Relaxed structures from a DFT study of a vacancy of Se beside a vacancy of Se across the layer in free-standing monolayer SnSe (puckered)

They can include metastable forms and reference structures, such as a clean host or a free molecule. Learned potentials proposed many of the starting structures, and made any amorphous part.

A slab (Se48Sn50, charge +2), relaxed in HSE06:
98
Lattice="20.9809 0 0 0 22.5508 0 0 0 19" pbc="T T F"
Sn 4.122 22.48 7.746
Sn 8.38 0.113 8.008
Sn 4.254 17.908 8.013
Sn 20.962 17.902 7.977
Sn 8.41 18.075 8.027
Se 2.12 20.439 8.003
Sn 12.597 0.105 8.077
Se 6.224 2.815 8.131
Sn 8.427 4.572 8.068
Sn 4.35 4.92 8.103
Sn 4.211 13.516 8.101
Sn 8.434 13.505 8.108
Sn 12.607 13.466 8.117
Sn 20.949 13.508 8.128
Sn 16.78 18.031 8.073
Sn 12.59 18.155 8.079
Sn 0.197 22.296 8.138
Sn 16.768 0.271 8.181
Sn 12.616 4.552 8.158
Sn 12.669 8.983 8.213
Sn 16.875 8.97 8.221
Sn 4.102 9.1 8.16
Sn 8.479 9.081 8.159
Sn 20.954 9.079 8.248
Sn 16.763 13.524 8.153
Se 2.11 16.096 8.247
Se 6.194 20.784 8.182
Se 10.463 20.781 8.23
Se 19.02 20.847 8.211
Se 10.493 2.675 8.314
Sn 16.949 4.613 8.315
Se 6.176 7.095 8.305
Se 10.532 11.513 8.342
Se 6.348 11.673 8.324
Se 6.374 16.088 8.276
Se 18.822 16.092 8.297
Se 14.682 16.244 8.323
Se 10.514 16.282 8.3
Se 14.791 20.857 8.298
Se 14.754 2.722 8.393
Se 14.803 7.028 8.443
Se 10.505 7.165 8.355
Se 2.09 11.649 8.372
Se 14.654 11.622 8.393
Se 18.844 11.66 8.413
Se 19.182 2.712 8.531
Se 18.933 7.108 8.533
Se 2.047 7.243 8.499
Sn 0.562 4.094 8.84
Sn 1.21 1.448 10.195
Se 3.747 0.618 10.345
Se 0.011 18.377 10.639
Se 8.246 0.47 10.666
Se 4.205 18.375 10.676
Se 8.308 18.56 10.684
Se 12.592 18.586 10.736
Se 16.878 18.555 10.73
Sn 2.115 20.246 10.724
Se 12.552 0.402 10.758
Sn 6.09 2.425 10.774
Se 8.3 4.85 10.762
Se 4.108 4.907 10.774
Se 12.548 4.917 10.842
Se 8.374 9.365 10.82
Se 4.236 9.491 10.824
Se 4.237 13.923 10.77
Se 8.486 13.915 10.77
Se 16.724 13.944 10.822
Se 20.976 13.931 10.791
Se 12.564 13.965 10.768
Se 16.813 0.544 10.865
Se 12.642 9.28 10.899
Se 16.773 9.445 10.881
Se 20.972 9.468 10.922
Sn 2.114 15.79 10.943
Sn 18.987 20.319 10.896
Sn 6.229 20.36 10.865
Sn 10.45 20.44 10.908
Sn 10.381 2.255 10.977
Se 16.942 4.762 11.027
Sn 6.215 6.745 11.014
Sn 10.409 6.76 11.027
Sn 10.49 11.2 11.024
Sn 6.307 11.346 11.005
Sn 6.349 15.785 10.957
Sn 14.654 15.83 10.997
Sn 18.863 15.799 10.983
Sn 10.51 15.85 10.97
Sn 14.689 20.429 10.963
Sn 14.604 2.311 11.058
Sn 14.572 6.81 11.095
Sn 14.699 11.283 11.071
Sn 18.858 11.34 11.097
Sn 2.111 11.354 11.057
Sn 18.708 2.55 11.154
Sn 2.131 6.94 11.188
Sn 18.938 6.872 11.214
Se 0.056 5.077 11.254

A slab (Se48Sn50, charge +2), relaxed in HSE06:
98
Lattice="20.9809 0 0 0 22.5508 0 0 0 19" pbc="T T F"
Sn 20.687 4.729 7.843
Sn 4.229 4.488 7.962
Sn 8.367 4.519 8.044
Sn 4.243 22.391 8.015
Sn 8.417 -0.001 8.132
Sn 12.618 0.003 8.133
Sn 12.466 4.542 8.084
Sn 16.569 4.656 8.063
Sn 0.093 9.019 8.107
Sn 4.202 9.055 8.083
Sn 8.35 9.086 8.063
Sn 12.449 9.125 8.143
Sn 4.173 13.547 8.14
Sn 16.886 0.177 8.173
Se 6.263 2.643 8.219
Se 18.702 2.827 8.236
Se 2.139 7.153 8.249
Se 6.312 7.189 8.242
Sn 16.607 9.181 8.177
Sn 0.013 13.55 8.17
Sn 8.346 13.607 8.168
Sn 12.58 13.591 8.207
Sn 16.873 13.554 8.179
Sn 4.203 18.012 8.231
Sn 8.471 17.996 8.194
Sn 0 18.06 8.192
Sn 12.706 18.148 8.198
Sn 16.874 18.132 8.197
Se 10.443 2.622 8.314
Se 14.592 2.709 8.338
Se 10.43 7.213 8.335
Se 14.596 7.264 8.336
Se 10.528 11.751 8.343
Se 19.116 6.927 8.372
Se 14.848 11.509 8.373
Se 2.1 11.657 8.354
Se 6.288 11.721 8.37
Se 18.902 11.676 8.381
Se 10.645 16.131 8.392
Se 2.078 16.192 8.415
Se 6.336 16.162 8.363
Se 18.904 16.171 8.435
Se 14.791 16.291 8.405
Se 6.294 20.631 8.437
Se 10.491 20.681 8.374
Se 14.782 20.758 8.393
Se 19.206 21.124 8.42
Se 2.106 20.657 8.459
Sn 2.143 2.326 8.864
Sn 0.379 22.459 9.586
Se 0.645 4.086 10.329
Se 3.744 0.818 10.517
Se 4.31 4.919 10.627
Se 8.335 4.872 10.72
Se 8.371 9.468 10.745
Se 8.292 0.419 10.777
Se 12.541 0.397 10.802
Se 16.775 0.655 10.838
Se 12.48 4.97 10.758
Se 16.701 5.002 10.786
Se 0.046 9.4 10.783
Se 4.196 9.367 10.766
Se 12.543 9.473 10.84
Se 4.195 13.921 10.82
Se 8.45 13.942 10.849
Se 16.93 18.589 10.85
Sn 6.115 2.344 10.901
Sn 18.546 2.791 10.911
Sn 2.061 6.448 10.859
Sn 6.293 6.833 10.922
Se 16.977 9.178 10.856
Se 12.768 13.837 10.885
Se 0.004 13.879 10.855
Se 16.808 13.928 10.852
Se 4.269 18.312 10.915
Se 8.453 18.378 10.873
Se 0.013 18.453 10.88
Se 12.651 18.521 10.866
Sn 10.377 2.263 10.997
Sn 14.53 2.351 11.021
Sn 10.346 6.786 11.003
Sn 14.428 6.929 10.994
Sn 18.71 6.987 11.03
Sn 2.129 11.264 11.026
Sn 6.227 11.27 11.038
Sn 18.986 11.251 11.046
Sn 10.382 11.364 11.019
Sn 14.564 11.375 11.038
Sn 6.273 15.8 11.048
Sn 2.093 15.754 11.087
Sn 10.532 15.773 11.054
Sn 14.804 15.842 11.07
Sn 18.913 15.777 11.103
Sn 6.366 20.207 11.103
Sn 10.541 20.366 11.052
Sn 14.738 20.408 11.059
Sn 19.015 20.45 11.059
Sn 2.153 20.187 11.157

A slab (Se48Sn50, charge +1, net moment 1 μB), relaxed in HSE06:
98
Lattice="20.9809 0 0 0 22.5508 0 0 0 19" pbc="T T F"
Sn 4.263 22.319 7.894
Sn 4.16 4.353 7.993
Sn 8.375 4.534 8.043
Sn 20.733 4.637 7.979
Sn 8.449 0.001 8.054
Sn 12.637 0.019 8.11
Sn 12.51 4.55 8.111
Sn 0.084 8.951 8.15
Sn 4.192 9.03 8.095
Sn 8.341 9.079 8.062
Sn 0.004 13.542 8.127
Sn 4.149 13.561 8.073
Sn 8.279 13.68 8.144
Sn 8.432 17.946 8.119
Sn 12.69 18.125 8.14
Sn 16.85 18.092 8.134
Sn 20.924 18.086 8.079
Sn 4.06 18.187 8.071
Se 2.237 20.481 8.093
Sn 16.885 0.162 8.167
Se 6.293 2.637 8.193
Sn 16.609 4.678 8.188
Se 6.308 7.167 8.228
Sn 12.442 9.156 8.157
Sn 16.592 9.182 8.199
Sn 16.866 13.517 8.155
Sn 12.508 13.608 8.178
Se 10.469 2.637 8.274
Se 2.146 7.112 8.286
Se 10.429 7.215 8.337
Se 2.092 11.653 8.315
Se 6.251 11.736 8.326
Se 10.488 11.775 8.317
Se 6.371 16.139 8.269
Se 10.66 16.077 8.322
Se 18.869 16.141 8.347
Se 2.013 16.253 8.281
Se 14.782 16.271 8.34
Se 6.367 20.591 8.28
Se 10.524 20.7 8.301
Se 14.767 20.735 8.336
Se 14.632 2.711 8.364
Se 18.688 2.808 8.368
Se 14.568 7.297 8.362
Se 14.858 11.474 8.357
Se 18.912 11.662 8.367
Se 19.169 6.84 8.461
Se 19.277 21.247 8.483
Sn 2.128 2.169 9.013
Sn 20.863 0.331 9.973
Se 3.875 0.64 10.481
Se 0.705 4.038 10.468
Se 4.326 4.866 10.638
Se 8.333 0.394 10.703
Se 8.358 4.863 10.72
Se 8.338 9.483 10.733
Se 4.154 13.993 10.732
Se 20.965 18.496 10.746
Sn 2.008 20.434 10.742
Se 12.569 0.395 10.781
Se 16.758 0.525 10.834
Se 12.494 4.947 10.779
Se 0.069 9.404 10.807
Se 4.196 9.374 10.766
Se 12.495 9.524 10.838
Se 0.015 13.915 10.798
Se 16.811 13.93 10.82
Se 8.407 13.973 10.828
Se 4.212 18.409 10.772
Se 8.469 18.357 10.795
Se 12.631 18.498 10.801
Se 16.894 18.558 10.787
Sn 6.175 2.258 10.86
Sn 10.415 2.26 10.946
Se 16.629 5.048 10.869
Sn 2.107 6.424 10.902
Sn 6.304 6.797 10.898
Se 16.995 9.182 10.873
Se 12.764 13.827 10.853
Sn 6.213 15.899 10.93
Sn 14.598 2.323 11.033
Sn 18.81 2.38 11.022
Sn 10.382 6.776 10.995
Sn 14.501 6.89 11.033
Sn 18.994 11.239 11.032
Sn 2.133 11.283 10.989
Sn 6.219 11.298 10.992
Sn 10.354 11.404 10.986
Sn 14.528 11.384 11.02
Sn 2.075 15.847 10.958
Sn 10.478 15.785 10.99
Sn 14.789 15.819 11.009
Sn 18.915 15.789 11.015
Sn 6.329 20.193 10.951
Sn 10.53 20.348 10.971
Sn 14.713 20.393 10.998
Sn 18.654 6.932 11.106
Sn 18.956 20.389 11.064

A slab (Se48Sn50, charge +1, net moment 1 μB), relaxed in HSE06:
98
Lattice="20.9809 0 0 0 22.5508 0 0 0 19" pbc="T T F"
Sn 20.794 4.637 7.897
Sn 16.615 4.655 8.019
Sn 4.327 22.458 8.047
Sn 16.772 22.51 7.986
Sn 8.438 0.032 8.122
Sn 12.564 0.012 8.086
Se 18.729 2.801 8.122
Sn 4.211 4.412 8.116
Sn 8.368 4.576 8.099
Sn 12.486 4.589 8.068
Sn 0.121 8.972 8.123
Sn 0.012 18.083 8.068
Sn 16.901 18.246 8.125
Se 18.768 20.579 8.122
Se 14.595 2.744 8.241
Sn 4.219 9.047 8.158
Sn 8.341 9.135 8.156
Sn 12.456 9.184 8.182
Sn 16.626 9.227 8.176
Sn 0.024 13.576 8.164
Sn 4.165 13.566 8.175
Sn 8.326 13.592 8.231
Sn 16.872 13.579 8.162
Sn 8.434 17.99 8.211
Sn 12.674 18.025 8.163
Sn 4.175 18.071 8.212
Se 6.329 2.668 8.323
Se 10.459 2.674 8.303
Se 19.202 6.849 8.342
Se 2.17 7.138 8.315
Se 6.327 7.211 8.345
Se 14.609 7.306 8.309
Sn 12.57 13.68 8.268
Se 18.912 16.245 8.323
Se 10.476 20.691 8.335
Se 14.659 20.691 8.317
Se 2.111 20.776 8.265
Se 10.451 7.273 8.37
Se 14.881 11.527 8.388
Se 2.1 11.681 8.367
Se 6.264 11.71 8.44
Se 18.918 11.703 8.369
Se 10.486 11.769 8.399
Se 10.588 16.058 8.398
Se 2.107 16.2 8.382
Se 6.292 16.207 8.375
Se 14.67 16.158 8.377
Se 6.35 20.634 8.358
Sn 0.287 0.087 9.127
Sn 2.323 2.287 9.159
Se 0.667 4.07 10.435
Se 16.758 0.558 10.645
Se 12.551 0.411 10.748
Se 4.035 0.66 10.653
Se 12.535 4.98 10.744
Se 16.751 4.958 10.744
Se -0.001 18.52 10.731
Se 8.377 0.416 10.777
Sn 18.555 2.662 10.776
Se 4.335 4.924 10.774
Se 8.395 4.931 10.772
Se 17.045 9.13 10.837
Se 0.05 9.409 10.79
Se 4.175 9.387 10.837
Se 8.37 9.482 10.84
Se 20.974 13.945 10.833
Se 4.166 13.966 10.848
Se 16.839 13.996 10.821
Se 12.604 18.484 10.826
Se 16.829 18.514 10.816
Sn 18.964 20.462 10.78
Sn 14.576 2.325 10.904
Sn 2.083 6.444 10.934
Se 12.568 9.514 10.876
Se 12.738 13.798 10.95
Se 8.371 13.984 10.909
Se 8.451 18.382 10.876
Se 4.197 18.477 10.876
Sn 6.261 2.3 11.002
Sn 10.439 2.294 10.977
Sn 6.315 6.846 11.014
Sn 10.407 6.825 11.027
Sn 14.504 6.918 10.956
Sn 18.774 6.938 10.989
Sn 18.98 11.247 11.025
Sn 2.115 11.287 11.037
Sn 14.795 15.881 11.024
Sn 18.908 15.878 11
Sn 6.317 20.267 11.032
Sn 14.703 20.346 10.998
Sn 2.004 20.431 10.952
Sn 10.531 20.35 11.01
Sn 6.221 11.278 11.103
Sn 10.394 11.391 11.065
Sn 14.543 11.457 11.052
Sn 2.066 15.822 11.052
Sn 10.467 15.785 11.067
Sn 6.21 15.871 11.058

A slab (Se48Sn50, charge +1, net moment 1 μB), relaxed in HSE06:
98
Lattice="20.9809 0 0 0 22.5508 0 0 0 19" pbc="T T F"
Sn 4.27 22.328 7.897
Sn 4.161 4.353 7.999
Sn 8.377 4.542 8.044
Sn 20.743 4.634 7.987
Sn 8.455 0.009 8.056
Sn 12.64 0.027 8.111
Sn 12.515 4.555 8.108
Sn 0.088 8.952 8.145
Sn 4.195 9.034 8.093
Sn 8.343 9.085 8.058
Sn 16.869 13.525 8.147
Sn 0.008 13.551 8.121
Sn 4.152 13.568 8.069
Sn 8.28 13.69 8.142
Sn 8.43 17.958 8.121
Sn 12.693 18.135 8.141
Sn 16.854 18.102 8.136
Sn 20.928 18.096 8.081
Sn 4.063 18.2 8.072
Se 2.239 20.495 8.089
Sn 16.89 0.167 8.174
Se 6.298 2.643 8.197
Sn 16.615 4.682 8.187
Se 6.312 7.173 8.228
Sn 12.445 9.163 8.151
Sn 16.593 9.193 8.19
Sn 12.503 13.625 8.174
Se 10.472 2.645 8.274
Se 2.151 7.114 8.284
Se 10.432 7.222 8.333
Se 14.861 11.482 8.348
Se 2.095 11.66 8.31
Se 6.254 11.743 8.323
Se 10.486 11.789 8.313
Se 10.662 16.085 8.321
Se 6.369 16.153 8.273
Se 18.874 16.151 8.344
Se 2.017 16.263 8.281
Se 14.786 16.281 8.338
Se 6.374 20.598 8.282
Se 10.528 20.707 8.304
Se 14.769 20.742 8.34
Se 14.637 2.717 8.364
Se 18.691 2.812 8.378
Se 14.568 7.307 8.353
Se 18.916 11.67 8.357
Se 19.179 6.839 8.46
Se 19.283 21.254 8.485
Sn 2.138 2.168 9.023
Sn 20.857 0.349 9.979
Se 3.889 0.64 10.489
Se 0.715 4.037 10.478
Se 4.332 4.874 10.642
Se 8.34 0.401 10.705
Se 8.363 4.872 10.72
Se 8.343 9.492 10.729
Se 4.156 13.998 10.729
Se 20.97 18.503 10.748
Sn 2.009 20.446 10.737
Se 12.572 0.404 10.782
Se 16.758 0.531 10.841
Se 12.499 4.957 10.775
Se 0.071 9.411 10.801
Se 4.198 9.382 10.764
Se 12.498 9.536 10.831
Se 12.767 13.835 10.849
Se 0.017 13.921 10.792
Se 16.815 13.937 10.813
Se 8.406 13.983 10.827
Se 4.208 18.427 10.773
Se 8.473 18.363 10.797
Se 12.635 18.503 10.802
Se 16.897 18.564 10.789
Sn 6.184 2.264 10.864
Sn 10.421 2.269 10.946
Se 16.629 5.06 10.866
Sn 2.111 6.429 10.902
Sn 6.308 6.806 10.898
Se 16.998 9.19 10.864
Sn 6.216 15.905 10.932
Sn 14.602 2.331 11.033
Sn 18.809 2.387 11.036
Sn 10.388 6.786 10.992
Sn 14.505 6.902 11.026
Sn 18.997 11.247 11.023
Sn 2.135 11.291 10.984
Sn 6.221 11.306 10.988
Sn 10.358 11.413 10.982
Sn 14.531 11.395 11.011
Sn 10.477 15.797 10.989
Sn 14.793 15.825 11.007
Sn 18.918 15.795 11.011
Sn 2.078 15.852 10.957
Sn 6.332 20.204 10.953
Sn 10.533 20.353 10.974
Sn 14.716 20.399 11.001
Sn 18.657 6.941 11.103
Sn 18.959 20.391 11.065

A slab (Se48Sn50), relaxed in HSE06:
98
Lattice="20.9809 0 0 0 22.5508 0 0 0 19" pbc="T T F"
Sn 20.715 4.621 7.925
Sn 4.067 4.28 7.968
Sn 8.333 4.533 7.997
Sn 12.5 4.557 8.035
Sn 4.177 9.059 8.027
Sn 8.317 9.111 7.983
Sn 12.436 9.167 8.041
Sn 4.122 13.622 8.043
Sn 4.243 22.321 7.974
Sn 8.418 0.009 8.054
Sn 12.622 0.031 8.07
Sn 16.902 0.152 8.121
Sn 16.612 4.656 8.066
Se 6.285 7.197 8.148
Sn 0.076 8.963 8.072
Sn 16.603 9.147 8.103
Sn 12.547 13.547 8.086
Sn 16.861 13.533 8.091
Sn 20.968 13.59 8.09
Sn 8.269 13.708 8.057
Sn 8.464 17.906 8.084
Sn 12.675 18.138 8.092
Sn 16.83 18.125 8.119
Sn 4.035 18.212 8.089
Sn 20.9 18.172 8.123
Se 6.248 2.625 8.18
Se 10.441 2.654 8.215
Se 2.139 7.136 8.213
Se 10.392 7.24 8.229
Se 14.578 7.298 8.242
Se 14.876 11.469 8.243
Se 2.069 11.697 8.245
Se 10.55 11.724 8.197
Se 6.208 11.779 8.242
Se 6.455 16.055 8.222
Se 10.678 16.064 8.243
Se 14.597 2.717 8.293
Se 18.679 2.814 8.299
Se 19.158 6.856 8.336
Se 18.908 11.688 8.286
Se 18.856 16.187 8.323
Se 1.967 16.293 8.284
Se 14.767 16.289 8.269
Se 2.273 20.435 8.261
Se 6.359 20.602 8.3
Se 10.503 20.717 8.268
Se 14.744 20.741 8.285
Se 19.244 21.214 8.507
Sn 2.056 2.138 9.08
Sn 20.849 0.244 10.088
Se 0.664 4.11 10.441
Se 3.862 0.674 10.544
Se 4.299 4.893 10.585
Se 8.317 9.522 10.646
Se 8.328 0.427 10.697
Se 12.556 0.422 10.734
Se 8.341 4.899 10.66
Se 12.475 4.987 10.69
Se 16.606 5.064 10.733
Se 0.054 9.42 10.726
Se 4.18 9.413 10.695
Se 12.526 9.488 10.717
Se 8.498 13.874 10.73
Se 4.116 14.022 10.702
Se 16.74 0.529 10.77
Sn 2.097 6.476 10.835
Sn 6.28 6.826 10.812
Se 16.993 9.176 10.778
Se 12.778 13.788 10.761
Se 16.793 13.934 10.755
Se 20.963 13.929 10.763
Se 4.365 18.221 10.754
Se 8.506 18.323 10.759
Se 12.617 18.505 10.751
Se 16.822 18.541 10.774
Se 20.912 18.529 10.794
Sn 6.172 2.287 10.851
Sn 10.413 2.289 10.889
Sn 10.379 6.821 10.887
Sn 14.504 6.919 10.916
Sn 18.975 11.242 10.943
Sn 2.112 11.309 10.91
Sn 6.21 11.344 10.9
Sn 14.547 11.322 10.905
Sn 10.352 11.445 10.868
Sn 10.51 15.708 10.906
Sn 14.765 15.816 10.931
Sn 2.043 15.87 10.945
Sn 6.173 15.953 10.895
Sn 10.521 20.343 10.93
Sn 14.688 20.412 10.945
Sn 1.836 20.614 10.916
Sn 14.62 2.336 10.96
Sn 18.889 2.328 10.967
Sn 18.641 6.894 10.979
Sn 18.881 15.801 10.979
Sn 6.342 20.106 10.956
Sn 18.896 20.372 11.075

A slab (Se48Sn50), relaxed in HSE06:
98
Lattice="20.9809 0 0 0 22.5508 0 0 0 19" pbc="T T F"
Sn 0.122 22.238 7.588
Sn 4.022 0.021 8.112
Se 2.136 20.436 8.098
Sn 20.948 17.933 8.212
Sn 4.227 17.98 8.249
Sn 8.367 0.141 8.328
Sn 12.635 0.08 8.398
Sn 16.899 0.056 8.427
Sn 8.459 4.573 8.439
Sn 4.36 4.9 8.445
Sn 4.223 13.542 8.402
Sn 20.957 13.542 8.409
Sn 8.399 13.551 8.439
Sn 16.744 13.576 8.447
Sn 8.374 18.123 8.361
Sn 16.77 18.083 8.363
Sn 12.571 18.175 8.417
Se 6.172 20.857 8.439
Se 6.232 2.82 8.453
Sn 12.708 4.517 8.49
Sn 12.684 9.004 8.509
Sn 16.838 9.008 8.496
Sn 4.109 9.099 8.484
Sn 8.513 9.081 8.5
Sn 20.939 9.093 8.515
Sn 12.567 13.533 8.451
Se 2.13 16.114 8.475
Se 18.806 16.104 8.518
Se 18.986 20.659 8.48
Se 10.46 20.8 8.521
Se 10.529 2.673 8.596
Se 14.812 2.663 8.647
Sn 16.988 4.515 8.553
Se 6.187 7.081 8.596
Se 10.468 11.593 8.643
Se 2.104 11.677 8.632
Se 6.339 11.673 8.635
Se 6.347 16.149 8.577
Se 14.644 16.244 8.607
Se 10.462 16.298 8.603
Se 14.758 20.749 8.554
Se 19.112 2.595 8.729
Se 14.755 7.102 8.715
Se 10.525 7.16 8.671
Se 18.902 7.176 8.743
Se 2.052 7.251 8.724
Se 14.622 11.684 8.669
Se 18.84 11.701 8.659
Sn 0.469 4.047 8.76
Sn 0.92 1.336 9.89
Se 3.581 0.611 10.684
Sn 2.018 20.373 10.792
Se 0.017 18.329 10.857
Se 4.114 18.526 10.895
Se 8.252 0.489 10.978
Se 16.873 18.526 11.026
Se 8.271 18.62 11.003
Se 12.622 0.401 11.064
Se 16.94 0.35 11.083
Sn 5.93 2.305 11.062
Se 4.148 4.914 11.108
Se 8.358 4.861 11.114
Se 8.37 9.361 11.143
Se 4.217 9.477 11.145
Se 4.229 13.947 11.058
Se 0.004 13.972 11.059
Se 8.423 13.982 11.096
Se 12.521 13.996 11.1
Se 16.723 13.983 11.106
Se 12.565 18.587 11.061
Sn 18.989 20.31 11.135
Sn 6.181 20.454 11.103
Sn 10.445 2.253 11.247
Se 16.869 4.848 11.207
Se 12.618 4.861 11.154
Se 12.594 9.382 11.169
Se 16.76 9.475 11.155
Se 20.967 9.495 11.181
Sn 6.312 15.831 11.243
Sn 2.106 15.856 11.165
Sn 18.879 15.86 11.2
Sn 10.45 20.465 11.194
Sn 14.747 20.454 11.228
Sn 14.863 2.195 11.3
Se 0.012 4.96 11.31
Sn 10.515 6.723 11.336
Sn 6.27 6.755 11.302
Sn 10.501 11.232 11.317
Sn 6.3 11.332 11.302
Sn 14.679 11.315 11.337
Sn 2.1 11.363 11.309
Sn 18.852 11.355 11.333
Sn 10.471 15.908 11.264
Sn 14.64 15.859 11.265
Sn 19.43 2.198 11.367
Sn 14.769 6.697 11.379
Sn 2.063 6.839 11.384
Sn 18.928 6.788 11.412

A slab (Se48Sn50), relaxed in HSE06:
98
Lattice="20.9809 0 0 0 22.5508 0 0 0 19" pbc="T T F"
Sn 20.741 4.607 7.93
Sn 4.093 4.27 7.972
Sn 8.358 4.527 7.997
Sn 12.522 4.549 8.034
Sn 4.2 9.048 8.032
Sn 8.339 9.102 7.985
Sn 12.457 9.162 8.041
Sn 4.143 13.611 8.044
Sn 4.268 22.308 7.975
Sn 8.444 -0.002 8.051
Sn 12.646 0.022 8.066
Sn 16.925 0.145 8.116
Sn 16.633 4.65 8.067
Se 6.308 7.186 8.149
Sn 0.101 8.951 8.078
Sn 16.624 9.137 8.101
Sn 12.568 13.539 8.084
Sn 16.886 13.522 8.09
Sn 0.011 13.578 8.089
Sn 8.289 13.699 8.057
Sn 8.486 17.898 8.084
Sn 12.7 18.126 8.086
Sn 16.853 18.113 8.113
Sn 4.059 18.2 8.09
Sn 20.923 18.163 8.121
Se 6.276 2.618 8.183
Se 10.463 2.645 8.215
Se 2.164 7.124 8.218
Se 10.414 7.232 8.231
Se 14.6 7.291 8.243
Se 14.899 11.46 8.243
Se 2.093 11.684 8.247
Se 10.572 11.716 8.197
Se 6.229 11.769 8.244
Se 6.477 16.046 8.223
Se 10.7 16.054 8.239
Se 14.618 2.709 8.293
Se 18.699 2.804 8.298
Se 19.188 6.841 8.342
Se 18.932 11.676 8.288
Se 18.882 16.178 8.32
Se 1.99 16.284 8.283
Se 14.791 16.276 8.265
Se 2.299 20.422 8.26
Se 6.385 20.59 8.296
Se 10.528 20.706 8.266
Se 14.767 20.731 8.281
Se 19.269 21.21 8.502
Sn 2.084 2.125 9.08
Sn 20.872 0.235 10.087
Se 0.692 4.093 10.447
Se 3.89 0.66 10.545
Se 4.326 4.882 10.589
Se 8.34 9.514 10.648
Se 8.355 0.414 10.694
Se 12.58 0.411 10.73
Se 8.366 4.891 10.661
Se 12.498 4.979 10.689
Se 16.627 5.056 10.733
Se 0.077 9.408 10.732
Se 4.203 9.403 10.699
Se 12.549 9.482 10.717
Se 8.521 13.865 10.73
Se 4.137 14.014 10.704
Se 12.642 18.492 10.745
Se 16.761 0.517 10.765
Sn 2.122 6.462 10.839
Sn 6.306 6.817 10.813
Se 17.017 9.164 10.776
Se 12.801 13.781 10.76
Se 0.005 13.919 10.762
Se 16.817 13.925 10.753
Se 4.39 18.212 10.755
Se 8.531 18.313 10.759
Se 16.847 18.531 10.767
Se 20.934 18.521 10.791
Sn 6.199 2.274 10.854
Sn 10.438 2.278 10.887
Sn 10.403 6.814 10.888
Sn 14.525 6.913 10.917
Sn 18.997 11.23 10.945
Sn 2.133 11.299 10.913
Sn 6.233 11.336 10.903
Sn 14.569 11.314 10.906
Sn 10.373 11.439 10.869
Sn 10.533 15.701 10.903
Sn 14.79 15.807 10.927
Sn 2.063 15.861 10.945
Sn 6.194 15.944 10.897
Sn 10.549 20.332 10.928
Sn 14.713 20.401 10.94
Sn 1.857 20.605 10.916
Sn 14.643 2.325 10.96
Sn 18.91 2.317 10.964
Sn 18.663 6.881 10.983
Sn 18.904 15.792 10.977
Sn 6.368 20.097 10.953
Sn 18.918 20.365 11.07

A slab (Se48Sn50, charge -1, net moment 1 μB), relaxed in HSE06:
98
Lattice="20.9809 0 0 0 22.5508 0 0 0 19" pbc="T T F"
Sn 4.137 22.312 7.879
Sn 4.055 18.173 8.047
Sn 8.386 22.518 8.038
Sn 12.646 0.066 8.108
Sn 8.285 4.533 8.069
Sn 12.533 4.552 8.116
Sn 4.185 9.079 8.128
Sn 8.306 9.052 8.082
Sn 12.486 9.097 8.115
Sn 12.615 13.433 8.072
Sn 16.811 13.51 8.117
Sn 4.155 13.621 8.082
Sn 20.957 13.581 8.126
Sn 8.326 13.694 8.066
Sn 8.453 17.961 8.068
Sn 12.647 18.117 8.085
Sn 16.82 18.108 8.132
Sn 20.882 18.135 8.128
Sn 16.943 0.176 8.215
Se 6.174 2.65 8.206
Se 10.441 2.674 8.243
Sn 3.896 4.244 8.163
Sn 16.732 4.608 8.194
Sn 0.048 9.027 8.164
Sn 16.7 9.04 8.181
Se 10.595 11.593 8.227
Se 6.497 15.994 8.214
Se 10.645 16.143 8.237
Se 2.264 20.332 8.236
Se 6.392 20.532 8.18
Se 19.036 6.995 8.349
Se 6.233 7.151 8.268
Se 10.393 7.187 8.275
Se 14.676 7.191 8.31
Se 14.783 11.519 8.261
Se 2.074 11.7 8.293
Se 18.889 11.674 8.322
Se 6.246 11.779 8.252
Se 18.835 16.153 8.33
Se 1.963 16.257 8.257
Se 14.763 16.266 8.254
Se 10.526 20.724 8.251
Se 14.793 20.794 8.305
Se 14.639 2.702 8.35
Se 18.848 2.802 8.444
Sn 20.82 4.726 8.369
Se 2.121 7.207 8.377
Se 19.261 21.188 8.576
Sn 2.111 1.839 9.047
Sn 20.901 0.179 10.193
Se 3.973 0.463 10.507
Se 8.317 0.401 10.684
Se 8.315 4.865 10.733
Se 8.334 9.496 10.733
Se 8.56 13.827 10.728
Se 12.719 13.861 10.727
Se 4.138 14.017 10.735
Se 4.395 18.176 10.704
Se 8.483 18.373 10.743
Se 12.63 18.511 10.743
Se 12.567 0.425 10.77
Se 4.146 4.855 10.763
Se 12.505 4.961 10.772
Se 16.84 9.345 10.828
Se 0.017 9.438 10.82
Se 12.581 9.363 10.779
Se 4.219 9.494 10.781
Se 16.764 13.906 10.778
Se 20.962 13.943 10.791
Se 16.813 18.521 10.782
Se 20.908 18.468 10.799
Sn 6.325 20.157 10.838
Se 16.777 0.519 10.869
Sn 6.145 2.229 10.852
Sn 10.405 2.271 10.899
Se 16.731 4.961 10.853
Sn 6.205 6.729 10.92
Sn 10.395 6.793 10.931
Sn 14.655 11.2 10.942
Sn 6.286 11.399 10.918
Sn 10.417 11.386 10.892
Sn 10.557 15.715 10.893
Sn 14.723 15.81 10.914
Sn 2.063 15.884 10.922
Sn 6.226 15.946 10.879
Sn 10.515 20.346 10.91
Sn 1.878 20.512 10.905
Sn 14.656 2.343 11.011
Se 0.049 4.927 11.006
Sn 2.132 6.781 11.048
Sn 14.614 6.849 10.981
Sn 2.109 11.343 10.957
Sn 18.9 11.286 10.983
Sn 18.855 15.784 10.984
Sn 14.698 20.407 10.952
Sn 18.956 2.258 11.097
Sn 18.871 6.763 11.06
Sn 18.909 20.333 11.121
